Relaxed structures: I4/mmm KAgO(101) on P63/mmc WS2(0001)

2 cells of KAgO(101) on 12 of WS2(0001), with [010] along [1-210]; the film is strained by −1.8% and −2.8% in the plane and +2.2% along its normal. The learned potential PET-MAD placed the film on the substrate, for up to three pairs of terminations. DFT then relaxed up to 6 Å on each side of the interface, with the rest of the substrate held and the rest of the film rigid, and the same atoms of each slab alone.

The interface (32 Ag, 32 K, 32 O, 96 S and 48 W atoms), relaxed in r2SCAN+rVV10:
240
Lattice="-4.7511 -8.2292 0 9.5022 -5.4861 0 0 0 57.6" pbc="T T F"
S 1.585 -10.059 7.189
S 4.752 -10.059 7.189
S -3.166 -7.316 7.189
S 0.001 -7.316 7.189
S 3.169 -7.316 7.189
S 6.336 -7.316 7.189
S -1.583 -4.573 7.189
S 1.585 -4.573 7.189
S 4.752 -4.573 7.189
S 7.92 -4.573 7.189
S 0.001 -1.83 7.189
S 3.169 -1.83 7.189
W 4.751 -11.888 8.751
W -0.001 -9.145 8.751
W 3.167 -9.145 8.751
W 6.334 -9.145 8.751
W -1.584 -6.402 8.751
W 1.583 -6.402 8.751
W 4.751 -6.402 8.751
W 7.918 -6.402 8.751
W 0 -3.659 8.751
W 3.167 -3.659 8.751
W 6.334 -3.659 8.751
W 1.583 -0.916 8.751
S 1.584 -10.058 10.313
S 4.751 -10.058 10.313
S -3.167 -7.315 10.313
S 0 -7.315 10.313
S 3.168 -7.315 10.313
S 6.335 -7.315 10.313
S -1.584 -4.572 10.313
S 1.584 -4.572 10.313
S 4.751 -4.572 10.313
S 7.919 -4.572 10.313
S 0 -1.829 10.313
S 3.168 -1.829 10.313
S 4.751 -11.887 13.366
S 0 -9.143 13.366
S 3.167 -9.143 13.366
S 6.335 -9.143 13.366
S -1.584 -6.401 13.366
S 1.584 -6.401 13.366
S 4.751 -6.401 13.366
S 7.918 -6.4 13.366
S 0 -3.657 13.366
S 3.167 -3.657 13.366
S 6.335 -3.657 13.366
S 1.584 -0.914 13.366
W 1.584 -10.058 14.928
W 4.751 -10.058 14.928
W -3.167 -7.315 14.928
W 0 -7.315 14.928
W 3.167 -7.315 14.928
W 6.335 -7.315 14.928
W -1.584 -4.572 14.928
W 1.584 -4.572 14.928
W 4.751 -4.572 14.928
W 7.919 -4.572 14.928
W 0 -1.829 14.928
W 3.167 -1.829 14.928
S 4.751 -11.887 16.489
S 0 -9.143 16.489
S 3.167 -9.143 16.489
S 6.335 -9.143 16.489
S -1.584 -6.401 16.489
S 1.584 -6.401 16.489
S 4.751 -6.401 16.489
S 7.918 -6.4 16.489
S 0 -3.657 16.489
S 3.167 -3.657 16.489
S 6.335 -3.657 16.489
S 1.584 -0.914 16.489
S 1.584 -10.058 19.575
S 4.751 -10.058 19.575
S -3.167 -7.315 19.575
S 0 -7.315 19.575
S 3.167 -7.315 19.575
S 6.335 -7.315 19.575
S -1.584 -4.572 19.575
S 1.584 -4.572 19.575
S 4.751 -4.572 19.575
S 7.919 -4.572 19.575
S 0 -1.829 19.575
S 3.167 -1.829 19.575
W 4.751 -11.887 21.137
W 0 -9.143 21.137
W 3.167 -9.143 21.137
W 6.335 -9.143 21.137
W -1.584 -6.401 21.137
W 1.584 -6.401 21.137
W 4.751 -6.401 21.137
W 7.918 -6.4 21.137
W 0 -3.657 21.137
W 3.167 -3.657 21.137
W 6.335 -3.657 21.137
W 1.584 -0.914 21.137
S 1.584 -10.058 22.699
S 4.751 -10.058 22.699
S -3.167 -7.315 22.699
S 0 -7.315 22.699
S 3.167 -7.315 22.699
S 6.335 -7.315 22.699
S -1.584 -4.572 22.699
S 1.584 -4.572 22.699
S 4.751 -4.572 22.699
S 7.919 -4.572 22.699
S 0 -1.829 22.699
S 3.167 -1.829 22.699
S 4.746 -11.885 25.819
S -3.174 -9.138 25.826
S -0.015 -9.139 25.817
S 3.169 -9.145 25.813
S 6.328 -9.142 25.825
S -1.598 -6.395 25.824
S 1.582 -6.398 25.814
S 4.748 -6.396 25.813
S 7.914 -6.397 25.826
S -0.008 -3.652 25.827
S 6.324 -3.654 25.82
S 3.156 -3.65 25.815
W 3.166 -12.793 27.382
W 4.744 -10.06 27.388
W 1.577 -10.041 27.372
W -3.182 -7.313 27.393
W -0.006 -7.311 27.374
W 3.173 -7.317 27.376
W 6.322 -7.311 27.384
W -1.595 -4.568 27.388
W 1.585 -4.568 27.383
W 4.728 -4.571 27.38
W 0 -1.821 27.389
W 3.158 -1.83 27.389
S 1.553 -11.866 28.914
S -0.006 -9.135 28.946
S 3.161 -9.14 28.949
S -1.594 -6.401 28.947
S 1.603 -6.413 28.92
S 7.91 -6.403 28.942
S -0.005 -3.648 28.944
S 4.748 -11.88 28.959
S -3.172 -9.139 28.962
S 6.324 -9.139 28.955
S 4.74 -6.395 28.956
S 3.159 -3.659 28.963
K 0.314 -5.609 31.51
K 7.569 -4.508 31.522
O 2.659 -5.243 32.03
O 5.061 -12.116 32.168
K 1.051 -9.728 32.729
Ag -4.041 -8.495 32.849
Ag 3.032 -7.096 32.763
Ag 4.402 -4.551 32.754
K -1.331 -2.861 32.805
Ag -2.709 -5.915 32.871
O 3.314 -8.914 33.621
O 6.181 -3.923 33.568
O 0.974 -2.113 33.647
O -0.927 -5.275 33.66
Ag -1.944 -9.738 34.304
Ag 5.143 -8.324 34.292
Ag -0.543 -7.174 34.344
Ag 6.544 -5.794 34.329
K 3.793 -11.296 34.459
K 1.472 -4.482 34.481
O -0.14 -9.062 34.999
O 6.948 -7.669 35.018
K 2.204 -8.412 36.002
K -1.919 -4.547 36.013
K 5.218 -3.19 35.987
K -0.175 -1.558 36.006
O 2.81 -10.788 36.951
O 0.436 -3.93 36.952
K -1.078 -8.538 37.518
K 6.048 -7.167 37.518
Ag 3.165 -12.661 37.676
Ag 4.617 -10.171 37.672
Ag 0.789 -5.803 37.676
Ag 2.241 -3.314 37.672
O 6.426 -9.584 38.392
O 1.192 -7.66 38.405
O 8.318 -6.288 38.405
O 4.05 -2.726 38.392
Ag -4.128 -8.445 39.131
Ag 2.998 -7.074 39.131
Ag -2.683 -5.952 39.127
Ag 4.444 -4.581 39.127
K 1.562 -10.074 39.283
K -0.813 -3.216 39.283
O -2.332 -7.82 39.854
O 4.795 -6.448 39.854
K 5.402 -8.789 40.813
K -0.014 -7.167 40.823
K 7.113 -5.796 40.823
K 3.026 -1.931 40.813
O 0.591 -9.505 41.783
O 7.717 -8.134 41.783
K -3.305 -7.253 42.352
K 3.822 -5.881 42.352
Ag 0.939 -11.376 42.51
Ag 2.39 -8.886 42.506
Ag -1.437 -4.518 42.51
Ag 0.015 -2.028 42.506
O 4.199 -8.299 43.226
O -1.035 -6.374 43.239
O 6.092 -5.003 43.239
O 1.824 -1.441 43.226
Ag 3.148 -12.646 43.965
Ag 4.593 -10.153 43.961
Ag 0.772 -5.788 43.965
Ag 2.217 -3.295 43.961
K -0.664 -8.788 44.117
K 6.463 -7.417 44.117
O 4.944 -12.021 44.688
O 2.569 -5.163 44.688
K 3.187 -7.542 45.604
K 0.812 -0.685 45.604
K -2.22 -5.909 45.673
K 4.906 -4.537 45.673
O -1.584 -8.292 46.615
O 5.543 -6.92 46.615
K 3.938 -11.506 47.207
K 1.563 -4.649 47.207
Ag 0.235 -7.641 47.307
Ag 7.362 -6.27 47.307
Ag -1.242 -10.159 47.39
Ag 5.884 -8.787 47.39
O 2.065 -7.041 47.96
O 9.192 -5.67 47.96
O 6.246 -10.646 48.191
O 3.87 -3.788 48.191
Ag 2.396 -8.88 48.755
K -2.805 -7.609 48.796
K 4.321 -6.238 48.796
Ag 0.02 -2.022 48.755
Ag 0.963 -11.405 48.871
Ag -1.412 -4.547 48.871
O 2.746 -10.726 49.512
O 0.371 -3.869 49.512
K 4.948 -10.32 50.424
K 2.572 -3.462 50.424

The strained slab of I4/mmm KAgO(101) alone (32 Ag, 32 K and 32 O atoms), relaxed in r2SCAN+rVV10:
96
Lattice="-4.7511 -8.2292 0 9.5022 -5.4861 0 0 0 33.6" pbc="T T F"
K 2.826 -12.462 7.232
K 0.452 -5.558 7.23
O 5.032 -12.106 8.092
O 2.658 -5.236 8.093
Ag -2.683 -5.955 8.734
Ag 4.446 -4.576 8.737
K 1.031 -9.72 8.833
Ag -4.13 -8.468 8.848
Ag 2.996 -7.086 8.846
K -1.349 -2.867 8.843
O -0.862 -5.313 9.434
O 6.269 -3.937 9.435
O 3.304 -8.921 9.658
O 0.93 -2.075 9.659
Ag -0.517 -7.171 10.245
Ag 6.611 -5.794 10.248
Ag -1.997 -9.688 10.328
Ag 5.127 -8.306 10.33
K 3.838 -11.315 10.419
K 1.462 -4.466 10.427
O -0.182 -9.034 11.025
O 6.944 -7.658 11.028
K 2.188 -8.411 12.016
K -1.906 -4.571 11.951
K 5.223 -3.199 11.95
K -0.186 -1.552 12.016
O 2.808 -10.792 12.93
O 0.431 -3.934 12.931
K -1.083 -8.537 13.509
K 6.043 -7.165 13.509
Ag 3.16 -12.659 13.666
Ag 4.612 -10.17 13.662
Ag 0.785 -5.802 13.666
Ag 2.236 -3.312 13.662
O 6.421 -9.582 14.383
O 1.187 -7.658 14.395
O 8.313 -6.287 14.395
O 4.045 -2.725 14.383
Ag -4.133 -8.444 15.122
Ag 2.994 -7.072 15.122
Ag -2.688 -5.951 15.118
Ag 4.439 -4.579 15.118
K 1.557 -10.072 15.274
K -0.818 -3.215 15.274
O -2.337 -7.818 15.845
O 4.79 -6.447 15.845
K 5.397 -8.787 16.803
K -0.019 -7.166 16.813
K 7.108 -5.794 16.813
K 3.021 -1.93 16.803
O 0.586 -9.504 17.773
O 7.713 -8.132 17.773
K -3.309 -7.251 18.343
K 3.817 -5.88 18.343
Ag 0.934 -11.374 18.5
Ag 2.386 -8.885 18.496
Ag -1.442 -4.516 18.5
Ag 0.01 -2.027 18.496
O 4.194 -8.297 19.217
O -1.039 -6.373 19.229
O 6.087 -5.001 19.229
O 1.819 -1.44 19.217
Ag 3.143 -12.644 19.956
Ag 4.588 -10.152 19.952
Ag 0.767 -5.787 19.956
Ag 2.212 -3.294 19.952
K -0.669 -8.787 20.108
K 6.458 -7.415 20.108
O 4.939 -12.019 20.679
O 2.564 -5.162 20.679
K 3.182 -7.541 21.595
K 0.807 -0.683 21.595
K -2.225 -5.907 21.663
K 4.901 -4.536 21.663
O -1.589 -8.29 22.605
O 5.538 -6.918 22.605
K 3.934 -11.505 23.197
K 1.558 -4.647 23.197
Ag 0.23 -7.64 23.297
Ag 7.357 -6.269 23.297
Ag -1.247 -10.157 23.38
Ag 5.88 -8.786 23.38
O 2.06 -7.04 23.95
O 9.187 -5.669 23.95
O 6.241 -10.644 24.181
O 3.865 -3.787 24.181
Ag 2.391 -8.878 24.746
Ag 0.015 -2.021 24.746
K -2.81 -7.608 24.786
K 4.316 -6.237 24.786
Ag 0.958 -11.403 24.862
Ag -1.417 -4.546 24.862
O 2.742 -10.725 25.503
O 0.366 -3.867 25.503
K 4.943 -10.319 26.414
K 2.567 -3.461 26.414
